Relaxed structures from a DFT study of Re on Si's site in SiGe (F-43m)

They can include metastable forms and reference structures, such as a clean host or a free molecule. Learned potentials proposed many of the starting structures, and made any amorphous part.

A periodic cell (Ge108ReSi107, charge -1), relaxed in HSE06:
216
Lattice="-0.0001 0 -16.6403 16.6402 0 0.0001 0 -16.6402 0" pbc="T T T"
Ge 5.554 -16.636 -16.633
Ge 13.86 -13.871 -16.633
Ge 0.004 -11.086 -16.633
Ge 2.769 -2.781 -16.633
Si 1.387 -15.254 -15.26
Si 4.157 -12.483 -15.256
Si 9.707 -12.48 -15.254
Si 15.254 -12.48 -15.255
Si 6.932 -9.709 -15.255
Si 12.481 -9.708 -15.254
Si 4.16 -6.933 -15.254
Si 9.707 -6.934 -15.254
Si 15.254 -6.934 -15.254
Si 6.933 -4.159 -15.254
Si 12.482 -4.158 -15.255
Si 4.16 -1.386 -15.255
Si 9.707 -1.386 -15.254
Si 15.257 -1.384 -15.256
Si 6.939 -15.254 -15.248
Si 12.475 -15.253 -15.248
Si 1.386 -9.701 -15.248
Si 1.387 -4.165 -15.248
Ge 0.001 -13.868 -13.869
Ge 5.547 -13.866 -13.867
Ge 11.091 -13.867 -13.864
Ge 2.774 -11.094 -13.867
Ge 8.319 -11.094 -13.867
Ge 13.868 -11.095 -13.868
Ge 0 -8.317 -13.864
Ge 5.547 -8.321 -13.867
Ge 11.094 -8.321 -13.867
Ge 2.774 -5.549 -13.864
Ge 8.32 -5.546 -13.867
Ge 13.867 -5.546 -13.867
Ge -0.001 -2.773 -13.867
Ge 5.546 -2.772 -13.868
Ge 11.094 -2.773 -13.867
Ge 2.772 0.001 -13.869
Ge 8.323 0 -13.864
Ge 13.867 -0.001 -13.867
Si 4.16 -15.254 -12.48
Si 9.707 -15.254 -12.48
Si 15.254 -15.254 -12.48
Si 1.387 -12.481 -12.48
Si 6.933 -12.481 -12.48
Si 12.48 -12.481 -12.48
Si 4.16 -9.707 -12.48
Si 9.707 -9.707 -12.48
Si 15.254 -9.707 -12.48
Si 1.387 -6.933 -12.48
Si 6.933 -6.934 -12.48
Si 12.481 -6.934 -12.48
Si 4.16 -4.16 -12.48
Si 9.707 -4.16 -12.48
Si 15.254 -4.16 -12.48
Si 1.387 -1.386 -12.48
Si 6.933 -1.386 -12.48
Si 12.48 -1.387 -12.48
Ge 2.772 -13.868 -11.091
Ge 8.323 -13.867 -11.096
Ge 13.867 -13.866 -11.093
Ge -0.001 -11.094 -11.093
Ge 5.546 -11.094 -11.093
Ge 11.094 -11.094 -11.093
Ge 2.774 -8.317 -11.096
Ge 8.32 -8.321 -11.093
Ge 13.867 -8.321 -11.093
Ge 0 -5.549 -11.096
Ge 5.547 -5.546 -11.093
Ge 11.094 -5.547 -11.093
Ge 2.774 -2.773 -11.093
Ge 8.319 -2.773 -11.093
Ge 13.868 -2.773 -11.093
Ge 0.001 0.001 -11.091
Ge 5.546 -0.001 -11.093
Ge 11.091 0 -11.096
Si 1.387 -15.254 -9.701
Si 6.939 -15.253 -9.712
Si 12.475 -15.254 -9.712
Si 4.16 -12.48 -9.705
Si 9.707 -12.481 -9.706
Si 15.257 -12.483 -9.704
Si 1.387 -9.701 -9.712
Si 6.933 -9.708 -9.706
Si 12.482 -9.709 -9.705
Si 4.16 -6.933 -9.706
Si 9.707 -6.934 -9.706
Si 15.254 -6.933 -9.706
Si 1.387 -4.166 -9.712
Si 6.932 -4.158 -9.705
Si 12.481 -4.16 -9.706
Si 4.157 -1.384 -9.704
Si 9.707 -1.387 -9.707
Si 15.254 -1.387 -9.705
Ge 13.86 -16.636 -8.327
Ge -0.001 -13.866 -8.315
Ge 5.554 -13.871 -8.327
Ge 11.094 -13.866 -8.32
Ge 2.769 -11.086 -8.327
Ge 8.319 -11.095 -8.319
Ge 13.869 -11.096 -8.318
Ge -0.001 -8.32 -8.32
Ge 5.546 -8.321 -8.319
Ge 11.094 -8.321 -8.32
Ge 2.774 -5.547 -8.32
Ge 8.32 -5.546 -8.32
Ge 13.868 -5.546 -8.319
Ge 0.004 -2.781 -8.327
Ge 5.545 -2.772 -8.318
Ge 11.094 -2.773 -8.319
Ge 2.774 -0.001 -8.315
Ge 8.32 -0.001 -8.32
Si 9.707 -15.254 -6.933
Si 15.248 -15.259 -6.939
Si 4.165 -15.248 -6.939
Si 1.392 -12.475 -6.939
Si 6.931 -12.481 -6.933
Si 12.482 -12.483 -6.93
Si 4.16 -9.709 -6.933
Si 9.707 -9.707 -6.933
Si 15.257 -9.709 -6.93
Si 1.387 -6.934 -6.933
Si 6.933 -6.934 -6.933
Si 12.48 -6.934 -6.933
Si 4.157 -4.158 -6.93
Si 9.707 -4.16 -6.933
Si 15.254 -4.158 -6.933
Si 1.381 -1.392 -6.939
Si 6.931 -1.384 -6.93
Si 12.482 -1.387 -6.933
Ge 0.003 -16.637 -5.543
Ge 2.77 -13.87 -5.543
Ge 8.318 -13.868 -5.545
Ge 13.872 -13.866 -5.548
Ge -0.001 -11.099 -5.548
Ge 5.554 -11.086 -5.542
Ge 11.094 -11.094 -5.547
Ge 2.772 -8.322 -5.545
Ge 8.323 -8.318 -5.547
Ge 13.867 -8.32 -5.547
Ge 0.001 -5.545 -5.545
Ge 5.547 -5.547 -5.547
Ge 11.091 -5.549 -5.547
Ge 2.774 -2.768 -5.548
Ge 8.32 -2.773 -5.547
Ge 13.86 -2.781 -5.542
Ge 5.542 -0.001 -5.548
Ge 11.096 0.001 -5.545
Re 1.387 -15.254 -4.16
Si 6.927 -15.254 -4.16
Si 12.486 -15.253 -4.16
Si 4.165 -12.475 -4.166
Si 9.707 -12.481 -4.16
Si 15.248 -12.475 -4.154
Si 1.387 -9.713 -4.16
Si 6.939 -9.702 -4.16
Si 12.475 -9.701 -4.16
Si 4.16 -6.934 -4.16
Si 9.707 -6.933 -4.16
Si 15.254 -6.933 -4.16
Si 1.387 -4.154 -4.16
Si 6.939 -4.166 -4.16
Si 12.475 -4.166 -4.16
Si 4.165 -1.392 -4.154
Si 9.707 -1.386 -4.16
Si 15.248 -1.392 -4.166
Ge 2.77 -16.637 -2.777
Ge 0.003 -13.87 -2.777
Ge 5.542 -13.866 -2.772
Ge 11.096 -13.868 -2.775
Ge 2.774 -11.099 -2.772
Ge 8.32 -11.094 -2.772
Ge 13.86 -11.086 -2.778
Ge 0.001 -8.322 -2.775
Ge 5.547 -8.32 -2.773
Ge 11.091 -8.317 -2.773
Ge 2.772 -5.545 -2.775
Ge 8.323 -5.549 -2.773
Ge 13.867 -5.547 -2.772
Ge -0.001 -2.768 -2.772
Ge 5.554 -2.781 -2.778
Ge 11.094 -2.773 -2.773
Ge 8.318 0.001 -2.775
Ge 13.872 -0.001 -2.772
Si 4.165 -15.26 -1.381
Si 9.707 -15.254 -1.387
Si 15.248 -15.248 -1.381
Si 1.381 -12.475 -1.381
Si 6.931 -12.483 -1.39
Si 12.482 -12.48 -1.387
Si 4.157 -9.709 -1.39
Si 9.707 -9.707 -1.387
Si 15.254 -9.709 -1.387
Si 1.387 -6.933 -1.387
Si 6.933 -6.934 -1.387
Si 12.48 -6.933 -1.387
Si 4.16 -4.158 -1.387
Si 9.707 -4.16 -1.387
Si 15.257 -4.158 -1.39
Si 1.393 -1.392 -1.381
Si 6.932 -1.387 -1.387
Si 12.483 -1.384 -1.39
Ge 2.775 -13.866 -0.005
Ge 8.32 -13.866 0
Ge 5.545 -11.096 -0.002
Ge 11.094 -11.094 -0.001
Ge 2.774 -8.32 0
Ge 8.32 -8.321 0
Ge 13.868 -8.321 -0.001
Ge -0.001 -5.547 0
Ge 5.546 -5.546 -0.001
Ge 11.094 -5.546 0
Ge 8.319 -2.772 -0.001
Ge 13.869 -2.771 -0.002
Ge -0.001 -0.001 -0.005
Ge 11.094 -0.001 0

A periodic cell (Ge108ReSi107, net moment 1 μB), relaxed in HSE06:
216
Lattice="-0.0001 0 -16.6403 16.6402 0 0.0001 0 -16.6402 0" pbc="T T T"
Ge 16.634 -16.636 -16.637
Ge 2.779 -13.87 -16.637
Ge 13.855 -13.865 -16.633
Ge -0.001 -11.091 -16.638
Ge 2.774 -2.775 -16.638
Ge 5.558 -0.001 -16.633
Si 1.387 -15.253 -15.254
Si 4.161 -12.48 -15.252
Si 9.706 -12.479 -15.252
Si 15.253 -12.482 -15.254
Si 1.389 -9.705 -15.252
Si 6.933 -9.707 -15.254
Si 12.48 -9.707 -15.254
Si 4.16 -6.933 -15.254
Si 9.707 -6.933 -15.253
Si 15.254 -6.934 -15.253
Si 1.385 -4.161 -15.252
Si 6.933 -4.16 -15.254
Si 12.481 -4.16 -15.254
Si 4.16 -1.385 -15.254
Si 9.708 -1.387 -15.253
Si 15.252 -1.387 -15.252
Si 6.939 -15.252 -15.249
Si 12.474 -15.255 -15.249
Ge 0 -13.867 -13.867
Ge 5.548 -13.867 -13.866
Ge 11.091 -13.866 -13.865
Ge 2.774 -11.093 -13.866
Ge 8.319 -11.093 -13.866
Ge 13.867 -11.093 -13.868
Ge 0 -8.32 -13.867
Ge 5.547 -8.32 -13.867
Ge 11.094 -8.32 -13.867
Ge 2.774 -5.547 -13.867
Ge 8.32 -5.547 -13.867
Ge 13.867 -5.547 -13.867
Ge -0.001 -2.773 -13.866
Ge 5.546 -2.773 -13.868
Ge 11.094 -2.774 -13.866
Ge 2.773 0 -13.867
Ge 8.323 -0.001 -13.865
Ge 13.866 0 -13.866
Si 4.16 -15.253 -12.48
Si 9.707 -15.254 -12.48
Si 15.253 -15.253 -12.48
Si 1.387 -12.48 -12.48
Si 6.934 -12.48 -12.479
Si 12.48 -12.48 -12.481
Si 4.16 -9.706 -12.48
Si 9.707 -9.707 -12.48
Si 15.254 -9.706 -12.48
Si 1.387 -6.933 -12.48
Si 6.933 -6.933 -12.48
Si 12.48 -6.933 -12.48
Si 4.16 -4.16 -12.481
Si 9.707 -4.16 -12.48
Si 15.254 -4.16 -12.48
Si 1.387 -1.387 -12.48
Si 6.933 -1.387 -12.481
Si 12.48 -1.387 -12.479
Ge 2.773 -13.867 -11.094
Ge 8.323 -13.866 -11.096
Ge 13.866 -13.867 -11.095
Ge -0.001 -11.093 -11.094
Ge 5.546 -11.093 -11.093
Ge 11.094 -11.093 -11.094
Ge 2.774 -8.32 -11.094
Ge 8.32 -8.32 -11.094
Ge 13.867 -8.32 -11.094
Ge 0 -5.547 -11.094
Ge 5.547 -5.547 -11.094
Ge 11.094 -5.547 -11.094
Ge 2.774 -2.773 -11.094
Ge 8.319 -2.774 -11.094
Ge 13.867 -2.774 -11.093
Ge 0 0 -11.094
Ge 5.548 0 -11.095
Ge 11.091 -0.001 -11.096
Si 1.387 -15.253 -9.707
Si 6.939 -15.255 -9.712
Si 12.475 -15.252 -9.712
Si 4.161 -12.482 -9.706
Si 9.708 -12.479 -9.708
Si 15.252 -12.48 -9.709
Si 1.385 -9.705 -9.708
Si 6.933 -9.707 -9.707
Si 12.481 -9.707 -9.707
Si 4.16 -6.934 -9.707
Si 9.707 -6.933 -9.707
Si 15.254 -6.933 -9.707
Si 1.389 -4.162 -9.709
Si 6.933 -4.16 -9.707
Si 12.48 -4.16 -9.707
Si 4.162 -1.387 -9.709
Si 9.706 -1.387 -9.708
Si 15.253 -1.385 -9.706
Ge 2.78 -16.636 -8.324
Ge 5.558 -13.866 -8.328
Ge 11.093 -13.866 -8.321
Ge 16.634 -13.87 -8.324
Ge 2.774 -11.091 -8.323
Ge 8.322 -11.092 -8.322
Ge 13.867 -11.094 -8.32
Ge -0.001 -8.319 -8.32
Ge 5.546 -8.321 -8.32
Ge 11.094 -8.319 -8.321
Ge 2.774 -5.547 -8.32
Ge 8.319 -5.547 -8.321
Ge 13.867 -5.546 -8.32
Ge -0.001 -2.776 -8.323
Ge 5.546 -2.773 -8.32
Ge 11.092 -2.775 -8.322
Ge 8.321 -0.001 -8.321
Ge 13.856 -0.001 -8.328
Si 4.173 -15.254 -6.942
Si 9.707 -15.253 -6.935
Si 15.24 -15.253 -6.942
Si 1.369 -12.471 -6.943
Si 6.938 -12.479 -6.934
Si 12.479 -12.48 -6.934
Si 4.16 -9.708 -6.932
Si 9.708 -9.706 -6.934
Si 15.252 -9.705 -6.934
Si 1.387 -6.933 -6.934
Si 6.933 -6.934 -6.934
Si 12.48 -6.932 -6.934
Si 4.161 -4.162 -6.934
Si 9.706 -4.161 -6.934
Si 15.253 -4.159 -6.932
Si 1.405 -1.395 -6.943
Si 6.935 -1.387 -6.934
Si 12.476 -1.387 -6.934
Ge 2.78 -13.848 -5.565
Ge 16.633 -0.018 -5.565
Ge 8.322 -13.867 -5.547
Ge 13.863 -13.866 -5.548
Ge 5.558 -11.087 -5.548
Ge 11.093 -11.093 -5.548
Ge 16.634 -11.09 -5.543
Ge 2.773 -8.32 -5.546
Ge 8.323 -8.318 -5.548
Ge 13.866 -8.319 -5.547
Ge 0 -5.547 -5.547
Ge 5.548 -5.548 -5.547
Ge 11.091 -5.549 -5.548
Ge 2.779 -2.777 -5.544
Ge 8.321 -2.774 -5.548
Ge 13.856 -2.78 -5.548
Ge 5.551 0 -5.548
Ge 11.092 0 -5.547
Re 1.386 -15.253 -4.16
Si 6.935 -15.253 -4.16
Si 12.478 -15.253 -4.16
Si 4.173 -12.472 -4.159
Si 9.707 -12.479 -4.16
Si 15.24 -12.472 -4.161
Si 1.387 -9.707 -4.16
Si 6.939 -9.702 -4.158
Si 12.475 -9.702 -4.162
Si 4.16 -6.933 -4.16
Si 9.707 -6.933 -4.16
Si 15.253 -6.933 -4.16
Si 1.387 -4.16 -4.16
Si 6.939 -4.165 -4.162
Si 12.475 -4.165 -4.158
Si 4.173 -1.395 -4.162
Si 9.707 -1.388 -4.16
Si 15.24 -1.395 -4.159
Ge 5.551 -13.866 -2.773
Ge 11.092 -13.867 -2.774
Ge 16.633 -13.848 -2.755
Ge 2.779 -11.09 -2.777
Ge 8.321 -11.093 -2.773
Ge 13.856 -11.087 -2.772
Ge 0 -8.32 -2.774
Ge 5.548 -8.319 -2.773
Ge 11.091 -8.318 -2.772
Ge 2.773 -5.547 -2.774
Ge 8.323 -5.548 -2.772
Ge 13.866 -5.548 -2.773
Ge 5.558 -2.78 -2.772
Ge 11.093 -2.774 -2.773
Ge 16.634 -2.777 -2.777
Ge 2.78 -0.018 -2.756
Ge 8.321 0 -2.774
Ge 13.863 0 -2.773
Si 4.173 -15.253 -1.378
Si 9.707 -15.253 -1.386
Si 15.24 -15.254 -1.378
Si 1.405 -12.471 -1.378
Si 6.935 -12.48 -1.386
Si 12.476 -12.479 -1.386
Si 4.162 -9.705 -1.387
Si 9.706 -9.706 -1.386
Si 15.253 -9.708 -1.388
Si 1.387 -6.933 -1.387
Si 6.933 -6.932 -1.386
Si 12.48 -6.934 -1.386
Si 4.16 -4.159 -1.389
Si 9.708 -4.161 -1.386
Si 15.252 -4.162 -1.387
Si 1.368 -1.395 -1.378
Si 6.937 -1.387 -1.386
Si 12.479 -1.387 -1.386
Ge 8.321 -13.866 0.001
Ge 5.547 -11.094 0
Ge 11.092 -11.092 0.002
Ge 2.774 -8.319 0
Ge 8.319 -8.319 0.001
Ge 13.868 -8.321 0
Ge -0.001 -5.547 0
Ge 5.546 -5.546 0
Ge 11.094 -5.547 0.001
Ge 8.322 -2.775 0.001
Ge 13.867 -2.773 0
Ge 11.093 -0.001 0.001

A periodic cell (Ge108ReSi107, charge +1, net moment 2 μB), relaxed in HSE06:
216
Lattice="-0.0001 0 -16.6403 16.6402 0 0.0001 0 -16.6402 0" pbc="T T T"
Ge 16.606 -16.606 -16.606
Ge 13.859 -13.859 -16.633
Ge 11.093 -11.093 -16.639
Ge 5.554 -5.554 -16.634
Ge 2.807 -2.807 -16.606
Si 12.476 -15.254 -15.254
Si 9.707 -12.479 -15.252
Si 15.254 -12.477 -15.254
Si 1.387 -9.707 -15.252
Si 6.935 -9.707 -15.253
Si 12.479 -9.707 -15.252
Si 4.16 -6.937 -15.254
Si 9.706 -6.935 -15.253
Si 6.937 -4.16 -15.254
Si 9.707 -1.387 -15.252
Si 1.407 -15.238 -15.238
Si 6.939 -15.249 -15.249
Si 4.164 -12.475 -15.249
Si 15.249 -6.939 -15.249
Si 1.366 -4.176 -15.238
Si 12.475 -4.165 -15.249
Si 4.176 -1.366 -15.238
Si 15.237 -1.407 -15.238
Ge 13.859 -16.634 -13.859
Ge 5.548 -13.866 -13.866
Ge 11.093 -13.865 -13.865
Ge 16.633 -13.859 -13.859
Ge 2.774 -11.091 -13.865
Ge 8.321 -11.093 -13.866
Ge 13.865 -11.093 -13.865
Ge -0.001 -8.323 -13.865
Ge 5.548 -8.321 -13.865
Ge 11.093 -8.321 -13.866
Ge 2.78 -5.554 -13.86
Ge 8.321 -5.549 -13.865
Ge 13.866 -5.548 -13.866
Ge -0.001 -2.774 -13.854
Ge 5.554 -2.78 -13.86
Ge 11.091 -2.774 -13.865
Ge 2.774 0.001 -13.854
Ge 8.322 0 -13.865
Si 9.707 -15.253 -12.479
Si 15.254 -15.254 -12.476
Si 4.164 -15.249 -12.475
Si 1.391 -12.477 -12.477
Si 6.934 -12.479 -12.479
Si 12.479 -12.48 -12.479
Si 4.161 -9.707 -12.479
Si 9.707 -9.707 -12.479
Si 15.253 -9.707 -12.479
Si 1.382 -6.936 -12.477
Si 6.934 -6.934 -12.479
Si 12.479 -6.935 -12.479
Si 4.16 -4.16 -12.477
Si 9.706 -4.161 -12.479
Si 15.249 -4.165 -12.474
Si 1.387 -1.387 -12.473
Si 6.936 -1.382 -12.477
Si 12.477 -1.391 -12.477
Ge 2.774 -13.865 -11.091
Ge 8.321 -13.866 -11.093
Ge 13.865 -13.865 -11.093
Ge -0.002 -11.093 -11.093
Ge 5.548 -11.093 -11.093
Ge 11.093 -11.093 -11.093
Ge 2.775 -8.321 -11.093
Ge 8.321 -8.321 -11.093
Ge 13.866 -8.321 -11.093
Ge -0.001 -5.548 -11.091
Ge 5.548 -5.549 -11.093
Ge 11.093 -5.548 -11.093
Ge 2.774 -2.774 -11.09
Ge 8.321 -2.775 -11.093
Ge 13.865 -2.774 -11.091
Ge -0.001 0.001 -11.09
Ge 5.548 0 -11.091
Ge 11.093 0.001 -11.093
Si 1.387 -15.252 -9.707
Si 6.935 -15.253 -9.706
Si 12.479 -15.253 -9.707
Si 4.161 -12.479 -9.706
Si 9.707 -12.48 -9.707
Si 15.253 -12.479 -9.707
Si 1.387 -9.707 -9.707
Si 6.934 -9.707 -9.707
Si 12.479 -9.707 -9.707
Si 4.161 -6.935 -9.707
Si 9.707 -6.934 -9.707
Si 15.253 -6.935 -9.706
Si 1.387 -4.162 -9.707
Si 6.935 -4.161 -9.707
Si 12.479 -4.161 -9.706
Si 4.162 -1.387 -9.707
Si 9.707 -1.387 -9.707
Si 15.252 -1.387 -9.707
Ge 0 -13.865 -8.322
Ge 5.548 -13.865 -8.321
Ge 11.093 -13.866 -8.321
Ge 2.775 -11.093 -8.321
Ge 8.321 -11.093 -8.321
Ge 13.866 -11.093 -8.321
Ge -0.002 -8.321 -8.321
Ge 5.548 -8.321 -8.321
Ge 11.093 -8.321 -8.321
Ge 2.774 -5.548 -8.322
Ge 8.321 -5.548 -8.321
Ge 13.865 -5.549 -8.321
Ge -0.001 -2.774 -8.323
Ge 5.548 -2.774 -8.322
Ge 11.093 -2.775 -8.321
Ge 2.774 0.001 -8.323
Ge 8.321 0.001 -8.321
Ge 13.865 0 -8.322
Si 4.16 -15.254 -6.937
Si 9.706 -15.253 -6.935
Si 15.249 -15.249 -6.939
Si 1.382 -12.477 -6.937
Si 6.934 -12.48 -6.934
Si 12.479 -12.479 -6.934
Si 4.161 -9.707 -6.935
Si 9.707 -9.707 -6.934
Si 15.253 -9.707 -6.934
Si 1.391 -6.937 -6.937
Si 6.934 -6.935 -6.934
Si 12.479 -6.934 -6.934
Si 4.164 -4.165 -6.939
Si 9.707 -4.161 -6.935
Si 15.254 -4.16 -6.937
Si 1.387 -1.387 -6.941
Si 6.937 -1.391 -6.937
Si 12.477 -1.383 -6.936
Ge 5.554 -16.634 -5.554
Ge 2.78 -13.859 -5.554
Ge 16.634 -5.554 -5.554
Ge 2.774 -2.775 -5.56
Ge 13.859 -2.78 -5.554
Ge -0.001 0.001 -5.56
Ge 8.321 -13.865 -5.548
Ge 13.866 -13.866 -5.548
Ge 0 -11.091 -5.548
Ge 5.549 -11.093 -5.548
Ge 11.093 -11.093 -5.548
Ge 2.774 -8.323 -5.548
Ge 8.321 -8.321 -5.548
Ge 13.865 -8.321 -5.548
Ge 5.548 -5.548 -5.548
Ge 11.093 -5.549 -5.548
Ge 8.322 -2.774 -5.548
Ge 11.091 0 -5.548
Si 6.937 -15.254 -4.16
Si 1.367 -15.238 -4.176
Si 12.475 -15.249 -4.164
Si 4.16 -12.477 -4.16
Si 9.707 -12.479 -4.161
Si 15.249 -12.475 -4.164
Si 1.387 -9.707 -4.162
Si 6.935 -9.707 -4.161
Si 12.479 -9.707 -4.161
Si 4.164 -6.939 -4.164
Si 9.707 -6.935 -4.161
Si 15.254 -6.937 -4.16
Si 1.407 -4.176 -4.176
Si 6.939 -4.165 -4.164
Si 12.477 -4.16 -4.16
Si 4.176 -1.407 -4.176
Si 9.707 -1.387 -4.162
Si 15.238 -1.367 -4.176
Ge 2.808 -16.606 -2.807
Ge -0.001 -13.854 -2.774
Ge 5.554 -13.859 -2.78
Ge 11.091 -13.865 -2.774
Ge 2.774 -11.09 -2.774
Ge 8.321 -11.093 -2.775
Ge 13.865 -11.091 -2.774
Ge -0.001 -8.324 -2.774
Ge 5.548 -8.323 -2.774
Ge 11.093 -8.321 -2.775
Ge 2.774 -5.56 -2.775
Ge 13.859 -5.554 -2.78
Ge 8.323 -5.548 -2.774
Ge 5.56 -2.774 -2.775
Ge 11.09 -2.774 -2.774
Ge 16.606 -2.808 -2.807
Ge 8.324 0.001 -2.774
Ge 13.854 0.001 -2.774
Si 9.707 -15.252 -1.387
Si 4.176 -15.238 -1.366
Si 15.238 -15.238 -1.407
Si 1.387 -12.473 -1.387
Si 6.937 -12.477 -1.382
Si 12.477 -12.477 -1.391
Si 4.162 -9.707 -1.387
Si 9.707 -9.707 -1.387
Si 15.252 -9.707 -1.386
Si 1.387 -6.941 -1.387
Si 6.936 -6.936 -1.391
Si 12.477 -6.937 -1.382
Si 4.176 -4.176 -1.407
Si 9.707 -4.162 -1.386
Si 15.238 -4.176 -1.366
Re 1.386 -1.387 -1.387
Si 6.941 -1.387 -1.387
Si 12.473 -1.387 -1.387
Ge 2.774 -13.854 0.001
Ge 8.322 -13.865 0.001
Ge -0.001 -11.09 0.001
Ge 5.548 -11.091 0.001
Ge 2.774 -8.323 0.001
Ge 8.321 -8.321 0.002
Ge 13.865 -8.322 0.001
Ge -0.001 -5.56 0.001
Ge 11.091 -5.548 0.001
Ge 8.323 -2.774 0.001
Ge 13.854 -2.775 0.001
Ge 5.56 0.001 0.001
Ge 11.09 0.001 0.001
